Relaxed structures from a DFT study of one K atom on free-standing graphene with a divacancy whose 4 rim atoms are replaced by O

They can include metastable forms and reference structures, such as a clean host or a free molecule. Learned potentials proposed many of the starting structures, and made any amorphous part.

A slab (C66KO4), relaxed in r2SCAN+rVV10:
71
Lattice="14.7285 0 0 -7.3642 12.7552 0 0 0 14" pbc="T T F"
C 4.299 6.021 6.045
C 6.752 6.012 6.044
C 3.063 6.735 6.05
C 5.523 6.719 6.04
C 5.514 8.138 6.042
C 4.288 8.846 6.048
C 9.217 0.348 6.077
C 11.669 0.305 6.09
O 1.848 0.42 6.145
C 4.275 0.371 6.102
C 6.747 0.358 6.085
C 11.746 1.722 6.09
O -0.563 1.811 6.136
C 1.848 1.805 6.1
C 4.305 1.794 6.089
C 6.766 1.771 6.077
C 9.239 1.759 6.075
C 0.637 2.504 6.096
C 3.074 2.505 6.083
C 5.528 2.482 6.075
C 7.998 2.474 6.07
C 10.483 2.451 6.078
C 12.934 2.497 6.099
C -1.819 3.889 6.087
C 0.63 3.916 6.08
C 3.073 3.91 6.064
C 5.533 3.902 6.058
C 7.996 3.887 6.06
C 10.46 3.874 6.071
C -0.601 4.626 6.084
C 1.847 4.618 6.065
C 4.307 4.612 6.054
C 6.761 4.6 6.052
C 9.22 4.591 6.061
C 11.671 4.599 6.075
C -3.066 6.024 6.075
C -0.617 6.029 6.078
C 1.838 6.037 6.06
C 9.213 6.01 6.059
C -1.852 6.746 6.081
C 0.61 6.744 6.07
C 7.978 6.727 6.051
C 10.428 6.733 6.069
C 3.055 8.144 6.052
C 7.963 8.13 6.06
C -4.31 8.157 6.077
C -1.859 8.165 6.086
C 0.601 8.156 6.073
C 6.732 8.841 6.055
C -3.098 8.882 6.089
C -0.634 8.869 6.085
C 1.829 8.854 6.065
C 9.18 8.867 6.077
C -5.573 10.259 6.097
C -3.121 10.305 6.1
C -0.636 10.282 6.089
C 1.834 10.274 6.073
C 4.288 10.251 6.062
C 6.725 10.252 6.072
O 7.924 10.945 6.117
C -4.384 11.034 6.107
C -1.877 10.997 6.097
C 0.596 10.985 6.082
C 3.057 10.963 6.072
C 5.514 10.951 6.073
O 5.514 12.337 6.116
C -1.855 12.409 6.095
C 0.614 12.399 6.081
C 3.086 12.385 6.08
C -4.307 12.451 6.115
K 7.352 12.743 7.96

A slab (C66KO4), relaxed in r2SCAN+rVV10:
71
Lattice="14.7285 0 0 -7.3642 12.7552 0 0 0 14" pbc="T T F"
C 0.63 3.915 6.049
C 3.073 3.909 6.044
C 1.847 4.617 6.041
C 1.838 6.036 6.044
C 3.063 6.734 6.049
C 9.216 0.347 6.079
C 11.669 0.304 6.104
O 1.847 0.419 6.101
C 4.275 0.37 6.076
C 6.747 0.357 6.073
C 11.746 1.721 6.094
O -0.563 1.81 6.092
C 1.847 1.804 6.063
C 4.304 1.793 6.065
C 6.766 1.77 6.073
C 9.238 1.758 6.084
C 0.637 2.503 6.06
C 3.074 2.504 6.054
C 5.528 2.481 6.066
C 7.998 2.473 6.08
C 10.483 2.45 6.089
C 12.934 2.496 6.086
C -1.819 3.888 6.075
C 5.533 3.901 6.063
C 7.995 3.886 6.084
C 10.459 3.873 6.088
C -0.602 4.625 6.059
C 4.306 4.611 6.052
C 6.76 4.599 6.076
C 9.22 4.59 6.089
C 11.671 4.598 6.082
C -3.067 6.023 6.081
C -0.617 6.029 6.058
C 4.298 6.021 6.054
C 6.751 6.012 6.081
C 9.213 6.009 6.094
C -1.852 6.746 6.072
C 0.61 6.743 6.051
C 5.523 6.718 6.07
C 7.978 6.726 6.095
C 10.428 6.732 6.091
C 3.055 8.144 6.057
C 5.514 8.137 6.075
C 7.963 8.129 6.105
C -4.31 8.156 6.094
C -1.859 8.164 6.076
C 0.601 8.155 6.059
C 4.288 8.845 6.068
C 6.731 8.84 6.096
C -3.099 8.881 6.088
C -0.635 8.869 6.069
C 1.828 8.854 6.061
C 9.18 8.866 6.107
C -5.573 10.259 6.117
C -3.122 10.305 6.09
C -0.637 10.281 6.073
C 1.834 10.273 6.071
C 4.288 10.251 6.083
C 6.724 10.251 6.111
C -4.385 11.034 6.1
C -1.877 10.996 6.079
C 0.595 10.985 6.072
C 3.057 10.962 6.083
C 5.514 10.95 6.104
C -1.855 12.408 6.076
C 0.614 12.398 6.074
C 3.086 12.385 6.089
C -4.307 12.45 6.09
O 7.924 10.943 6.167
O 5.513 12.335 6.152
K 0.015 0.039 7.959
